Relaxed point defects in Y2Mn3Te3O18 (R-3c)

Each is one defect in a periodic cell, named by the atoms that it adds and removes. Nearby atoms may have rearranged, and its site needn't be the most stable one. Unless it was free, the lattice is the bulk crystal's, which may come from another functional.

One O vacancy (Mn12O71Te12Y8), relaxed in r2SCAN+rVV10:
103
Lattice="4.3593 7.5505 0 -8.7186 0 0 0 20.1347 19.4466" pbc="T T T"
Y -4.369 2.538 0.047
Y 0.008 5.066 0.004
O -5.94 1.624 1.426
O -2.774 1.639 1.405
O 0.047 1.937 1.376
O -7.149 4.121 1.407
O -1.602 4.167 1.379
O -4.375 4.37 1.411
O -2.727 6.593 1.377
O 2.669 6.651 1.374
O 0.016 6.895 1.403
Te -1.415 2.547 2.437
Mn -2.881 5.107 2.442
Te -5.832 5.092 2.456
Te -1.48 7.548 2.466
Mn 1.471 7.537 2.452
Mn -2.957 10.092 2.468
O -4.333 5.743 3.506
O -1.671 5.971 3.521
O -7.068 6.066 3.543
O -0.013 8.273 3.494
O -2.8 8.509 3.523
O 2.744 8.486 3.503
O -4.326 10.701 3.526
O -1.576 11.017 3.5
O 1.595 11.007 3.475
Y -4.425 7.566 4.92
Y 0.042 10.116 4.855
O -2.853 6.612 6.221
O -0.016 6.981 6.19
O 2.74 11.625 6.23
O -7.079 9.219 6.264
O -1.504 9.192 6.273
O -4.304 9.405 6.271
O -2.671 11.714 6.267
O -0.031 11.914 6.284
O -5.975 6.703 6.358
Mn -1.412 7.572 7.23
Mn -5.807 10.131 7.307
Te -2.856 10.136 7.317
Te 1.486 12.579 7.301
Mn -1.468 12.581 7.358
Te -2.988 15.149 7.385
O 2.835 13.571 8.334
O 1.64 16.056 8.35
O -4.349 10.774 8.369
O -7.001 11.025 8.396
O -1.603 11.076 8.409
O 0.044 13.297 8.377
O -2.757 13.476 8.437
O -1.517 16.083 8.372
Y 0.036 15.137 9.712
Y -4.379 12.549 9.769
O -2.766 11.693 11.139
O 0.052 11.984 11.107
O -7.134 14.169 11.119
O -1.575 14.229 11.118
O -4.366 14.447 11.09
O -2.716 16.644 11.098
O 2.679 16.709 11.089
O 0.029 16.957 11.127
O -5.94 11.668 11.152
Te -1.408 12.602 12.168
Te -5.821 15.146 12.166
Mn -2.872 15.155 12.161
Te -1.467 17.596 12.189
Mn 1.484 17.592 12.18
Mn -2.951 20.146 12.183
O -4.326 15.797 13.217
O -7.067 16.107 13.25
O -0.003 18.32 13.223
O 2.765 18.532 13.231
O -2.78 18.567 13.243
O -1.559 21.071 13.205
O 1.585 21.055 13.197
O -1.677 16.027 13.253
O -4.313 20.754 13.253
Y -4.364 17.63 14.63
Y 0.01 20.155 14.589
O -5.948 16.734 16.001
O -2.782 16.716 15.996
O -0.04 17.037 15.961
O -1.572 19.22 15.978
O -7.119 19.259 15.984
O -4.349 19.464 15.996
O 2.717 21.677 15.958
O -2.68 21.753 15.957
O -0.025 21.99 15.981
Mn -1.403 17.641 17.034
Mn -5.836 20.199 17.038
Te -2.887 20.189 17.032
Mn -1.478 22.63 17.039
Te 1.471 22.642 17.039
Te -2.943 25.189 17.042
O -4.383 20.84 18.091
O -7.036 21.079 18.117
O -1.635 21.148 18.11
O 0.01 23.366 18.076
O -2.764 23.564 18.093
O 2.783 23.613 18.092
O -4.402 25.793 18.115
O -1.586 26.094 18.078
O 1.579 26.114 18.07
